Hf2NbMo3 (R-3m)

The starting structure is a guess, made by putting other elements into another crystal's structure, and relaxing or resizing it with learned potentials.

We optimised the atoms and lattice with plane-wave r2SCAN in our DFT code, keeping the symmetry. For comparison we relaxed it with PBEsol (our DFT code).

Computing times, on virtual CPUs of a shared AMD EPYC server
Method | k-points | One run
r2SCAN (our DFT code) | 9×9×9 | 59 s on 1 CPU
PBEsol (our DFT code) | 9×9×9 | 34 s on 1 CPU
LAK (VASP) | 9×9×9 | not given
OFR2 (VASP) | 9×9×9 | not given
HSE06 (our DFT code) | 7×7×7 | 38 s on 6 CPUs
HSEsol+SOC (our DFT code) | 7×7×7 | 2 min on 16 CPUs
One run is the wall time to compute the 6-atom cell from scratch, at fixed geometry with those k-points, plus any analysis of its bands, orbitals and charges, which differs between methods.

The plasma energy is the unscreened one, from the bands' slopes on the Fermi surface, which was sampled on a fine grid of its own, and not on the k-mesh. It is not the plasmon's energy, which is shifted by transitions between bands. Among metals that have been measured, Drude fits to optical data mostly come within 10% of such values for simple and noble metals. They are up to about 40% lower for transition metals and their compounds, and lower still for strongly correlated ones. The mean over directions is a root mean square. Spin-orbit coupling can matter with Hf: in tests on metals with 5d elements, it lowered the plasma energy by 5% typically and 17% at most. The resistivity is only the part that phonons cause in a perfect, ordered crystal, by the Boltzmann equation with harmonic phonons and no thermal expansion. In tests, half of 74 compounds measured 1.1 to 2 times r2SCAN's value, or 1.2 to 2.1 times PBEsol's, in part from their defects. A quarter measured more, carbides often several times as much, and a few about a third less than was computed. Spin-orbit coupling is left out, and can matter with Hf: in tests with Ta, W, Re, Ir and Pt, leaving it out put the resistivity 4 to 36% low. The mean over directions is the inverse of the mean conductivity, and is near a polycrystal's value.

The crystal is trigonal (R-3m). Its primitive cell in fractional coordinates:
a, b, c = 5.41, 5.41, 5.41 Å; α, β, γ = 59.27°, 59.27°, 59.27°
Nb 0 0 0
Mo 0 0 0.5
Mo 0.5 0 0
Mo 0 0.5 0
Hf 0.3759 0.3759 0.3759
Hf 0.6241 0.6241 0.6241

Property | r2SCAN | PBEsol
Formation energy (eV/atom) | −0.145 | −0.135
Volume per atom (Å³) | 18.36 | 17.94
Resistivity from phonons at 300 K (mean over directions), in μΩ cm | 14.8 | 14.0
Drude plasma energy (mean over directions), in eV | 4.76 | 4.91

It has no band gap in r2SCAN, and the states at the Fermi level are mainly Mo d and Hf d. It has none in HSE06 or HSEsol+SOC either.

At 0 K, r2SCAN finds no imaginary vibration in a supercell of 48 atoms.